Relaxed structures from a DFT study of cleavage through a sheet of V on Al sites in the (111) plane of Al (Fm-3m); 3.63 V per nm² or 1 per 4 primitive cells of the plane, neutral cell, cut between atomic planes 2.30 Å apart

They can include metastable forms, forms that only their symmetry keeps from distorting, and reference structures, such as a clean host or a free molecule. Many lattices were held, and may come from another functional. Learned potentials proposed many of the starting structures, and made any amorphous part.

A slab (27 Al and 1 V atoms, net moment 2.1 μB), relaxed in r2SCAN with the first 4 atoms held:
28
Lattice="5.6401 0 0 2.82 4.8844 0 0 0 26.3" pbc="T T F"
Al 1.407 0.812 13.158
Al 4.228 0.812 13.158
Al 2.818 3.254 13.158
Al 5.638 3.254 13.158
Al 1.407 0.812 6.212
Al 4.228 0.814 6.207
Al 2.82 3.253 6.207
Al 5.635 3.253 6.207
Al 2.818 1.626 8.531
Al 5.637 1.626 8.531
Al 4.228 4.067 8.531
Al 7.048 4.068 8.531
Al 1.407 2.437 10.838
Al 4.228 2.44 10.834
Al 2.82 4.884 10.838
Al 5.635 4.884 10.838
Al 2.813 1.623 15.46
Al 5.642 1.623 15.46
Al 4.228 4.074 15.46
Al 7.048 4.068 15.469
Al 4.228 2.44 17.735
Al 0.001 0 17.766
Al 2.814 0 17.766
Al 1.407 2.436 17.766
V 1.407 0.812 19.934
Al 4.228 0.827 20.095
Al 2.831 3.246 20.095
Al 5.624 3.246 20.095

A periodic cell of the crystal with a sheet of the guest (Al27V), relaxed in r2SCAN with its height free:
{"group": "R-3m", "cell": {"a": 5.64, "c": 48.057}, "sites": [["Al", "6c", 0, 0, 0.1425], ["Al", "6c", 0, 0, 0.2851], ["Al", "6c", 0, 0, 0.4283], ["Al", "9e", 0, 0.5, 0], ["Al", "18h", 0.0002, 0.5001, 0.8573], ["Al", "18h", 0.0014, 0.5007, 0.5718], ["Al", "18h", 0.0033, 0.5016, 0.7133], ["V", "3a", 0, 0, 0]]}

A periodic cell of the crystal with a sheet of the guest (Al27V, net moment 1.8 μB), relaxed in r2SCAN with its height free:
{"group": "R-3m", "cell": {"a": 5.64, "c": 48.168}, "sites": [["Al", "6c", 0, 0, 0.1426], ["Al", "6c", 0, 0, 0.2852], ["Al", "6c", 0, 0, 0.4285], ["Al", "9e", 0, 0.5, 0], ["Al", "18h", 0.0002, 0.5001, 0.8572], ["Al", "18h", 0.001, 0.5005, 0.5717], ["Al", "18h", 0.0017, 0.5009, 0.7136], ["V", "3a", 0, 0, 0]]}
